Relaxed surfaces of Se7Ta32Ga (P4mm)

Miller indices refer to the conventional cell with roughly a = 6.7 Å, c = 16.4 Å. A slab's termination, or an adsorbate's site, needn't be the most stable one. Unless it was free, the lattice is the bulk crystal's, which may come from another functional.

A (001) slab (1 Ga, 7 Se and 32 Ta atoms), relaxed in RPBE with the first 20 atoms held:
40
Lattice="6.6795 0 0 0 6.6795 0 0 0 28.9736" pbc="T T F"
Se 1.67 1.67 6.13
Se 5.01 1.67 6.13
Se 1.67 5.01 6.13
Se 5.01 5.01 6.13
Ta 0 0 7.423
Ta 3.34 0 7.427
Ta 0 3.34 7.427
Ta 3.34 3.34 7.433
Ta 1.67 1.67 9.073
Ta 5.009 1.67 9.073
Ta 1.67 5.009 9.073
Ta 5.009 5.009 9.073
Ta 0 0 10.704
Ta 3.34 0 10.706
Ta 0 3.34 10.706
Ta 3.34 3.34 10.711
Ta 1.669 1.669 12.36
Ta 5.011 1.669 12.36
Ta 1.669 5.011 12.36
Ta 5.011 5.011 12.36
Ta 0 0 14.019
Ta 3.34 0 14.012
Ta 0 3.34 14.012
Ta 3.34 3.34 14.015
Ta 1.675 1.675 15.69
Ta 5.004 1.675 15.69
Ta 1.675 5.004 15.69
Ta 5.004 5.004 15.69
Ta 0 0 17.31
Ta 3.34 0 17.318
Ta 0 3.34 17.318
Ta 3.34 3.34 17.353
Ta 1.668 1.668 18.973
Ta 5.012 1.668 18.973
Ta 1.668 5.012 18.973
Ta 5.012 5.012 18.973
Se 3.34 0 20.238
Se 0 3.34 20.238
Ga 0 0 20.266
Se 3.34 3.34 20.282

A (001) slab with H added as an adsorbate (1 Ga, 1 H, 7 Se and 32 Ta atoms), relaxed in RPBE with the first 20 atoms held:
41
Lattice="6.6795 0 0 0 6.6795 0 0 0 28.9736" pbc="T T F"
Se 1.67 1.67 6.13
Se 5.01 1.67 6.13
Se 1.67 5.01 6.13
Se 5.01 5.01 6.13
Ta 0 0 7.423
Ta 3.34 0 7.427
Ta 0 3.34 7.427
Ta 3.34 3.34 7.433
Ta 1.67 1.67 9.073
Ta 5.009 1.67 9.073
Ta 1.67 5.009 9.073
Ta 5.009 5.009 9.073
Ta 0 0 10.704
Ta 3.34 0 10.706
Ta 0 3.34 10.706
Ta 3.34 3.34 10.711
Ta 1.669 1.669 12.36
Ta 5.011 1.669 12.36
Ta 1.669 5.011 12.36
Ta 5.011 5.011 12.36
Ta 0 0 14.033
Ta 3.34 0 14.017
Ta 0 3.34 14.017
Ta 3.34 3.34 14.013
Ta 1.667 1.667 15.706
Ta 5.012 1.667 15.706
Ta 1.667 5.012 15.706
Ta 5.012 5.012 15.706
Ta 3.34 0 17.32
Ta 0 3.34 17.32
Ta 3.34 3.34 17.338
Ta 0 0 17.374
Ta 1.688 1.688 18.958
Ta 4.992 1.688 18.958
Ta 1.688 4.992 18.958
Ta 4.992 4.992 18.958
Se 3.34 0 20.223
Se 0 3.34 20.223
Ga 0 0 20.338
Se 3.34 3.34 20.282
H 0 0 21.908

A (001) slab with H added as an adsorbate (1 Ga, 1 H, 7 Se and 32 Ta atoms), relaxed in RPBE with the first 20 atoms held:
41
Lattice="6.6795 0 0 0 6.6795 0 0 0 28.9736" pbc="T T F"
Se 1.67 1.67 6.13
Se 5.01 1.67 6.13
Se 1.67 5.01 6.13
Se 5.01 5.01 6.13
Ta 0 0 7.423
Ta 3.34 0 7.427
Ta 0 3.34 7.427
Ta 3.34 3.34 7.433
Ta 1.67 1.67 9.073
Ta 5.009 1.67 9.073
Ta 1.67 5.009 9.073
Ta 5.009 5.009 9.073
Ta 0 0 10.704
Ta 3.34 0 10.706
Ta 0 3.34 10.706
Ta 3.34 3.34 10.711
Ta 1.669 1.669 12.36
Ta 5.011 1.669 12.36
Ta 1.669 5.011 12.36
Ta 5.011 5.011 12.36
Ta 0 0 14.03
Ta 3.341 0.002 14.024
Ta 0.002 3.341 14.024
Ta 3.342 3.342 14.012
Ta 1.678 1.678 15.707
Ta 5.006 1.673 15.709
Ta 1.673 5.006 15.709
Ta 5.017 5.017 15.685
Ta 0.013 0.013 17.349
Ta 3.347 0.004 17.318
Ta 0.004 3.347 17.318
Ta 3.345 3.345 17.356
Ta 1.655 1.655 19.037
Ta 4.983 1.686 18.967
Ta 1.686 4.983 18.967
Ta 5.014 5.014 18.977
Se 6.643 3.341 20.22
Se 3.341 6.643 20.22
Se 3.338 3.338 20.312
Ga 6.644 6.644 20.302
H 1.126 1.126 20.847

A (001) slab with N added as an adsorbate (1 Ga, 1 N, 7 Se and 32 Ta atoms), relaxed in RPBE with the first 20 atoms held:
41
Lattice="6.6795 0 0 0 6.6795 0 0 0 28.9736" pbc="T T F"
Se 1.67 1.67 6.13
Se 5.01 1.67 6.13
Se 1.67 5.01 6.13
Se 5.01 5.01 6.13
Ta 0 0 7.423
Ta 3.34 0 7.427
Ta 0 3.34 7.427
Ta 3.34 3.34 7.433
Ta 1.67 1.67 9.073
Ta 5.009 1.67 9.073
Ta 1.67 5.009 9.073
Ta 5.009 5.009 9.073
Ta 0 0 10.704
Ta 3.34 0 10.706
Ta 0 3.34 10.706
Ta 3.34 3.34 10.711
Ta 1.669 1.669 12.36
Ta 5.011 1.669 12.36
Ta 1.669 5.011 12.36
Ta 5.011 5.011 12.36
Ta 0.007 0 14.037
Ta 3.337 0 14.026
Ta 3.343 3.34 14.026
Ta 6.679 3.34 14.031
Ta 1.663 1.679 15.703
Ta 5.023 1.684 15.719
Ta 1.663 5.001 15.703
Ta 5.023 4.995 15.719
Ta 3.342 0 17.31
Ta 0.022 0 17.382
Ta 0.007 3.34 17.374
Ta 3.337 3.34 17.357
Ta 1.712 1.645 18.992
Ta 1.712 5.034 18.992
Ta 4.974 1.539 19.156
Ta 4.974 5.141 19.156
Se 6.665 3.34 20.24
Se 3.343 3.34 20.297
Ga 0.098 0 20.449
N 4.861 0 20.433
Se 2.175 0 21.33

A (001) slab with N added as an adsorbate (1 Ga, 1 N, 7 Se and 32 Ta atoms), relaxed in RPBE with the first 20 atoms held:
41
Lattice="6.6795 0 0 0 6.6795 0 0 0 28.9736" pbc="T T F"
Se 3.34 3.34 6.242
Ga 0 0 6.259
Se 3.34 0 6.286
Se 0 3.34 6.286
Ta 1.668 1.668 7.551
Ta 5.011 1.668 7.551
Ta 1.668 5.011 7.551
Ta 5.011 5.011 7.551
Ta 0 0 9.211
Ta 3.34 0 9.205
Ta 0 3.34 9.205
Ta 3.34 3.34 9.171
Ta 1.671 1.671 10.841
Ta 5.009 1.671 10.841
Ta 1.671 5.009 10.841
Ta 5.009 5.009 10.841
Ta 0 0 12.477
Ta 3.34 0 12.495
Ta 0 3.34 12.495
Ta 3.34 3.34 12.493
Ta 1.674 5.009 14.147
Ta 1.663 1.667 14.183
Ta 5.008 1.669 14.157
Ta 5.012 5.008 14.166
Ta 3.384 3.383 15.842
Ta 6.642 3.378 15.847
Ta 3.383 6.628 15.838
Ta 6.644 6.635 15.844
Ta 1.722 1.666 17.209
Ta 4.986 1.665 17.512
Ta 1.703 5.005 17.521
Ta 5.012 5.006 17.56
Ta 0.167 0.094 19.107
Ta 0.162 3.247 19.108
N 1.594 1.665 19.321
Ta 3.242 0.159 19.379
Ta 3.239 3.174 19.377
Se 5.24 1.668 20.423
Se 5.011 5.007 20.367
Se 1.649 5.007 20.518
Se 2.978 1.662 21.791
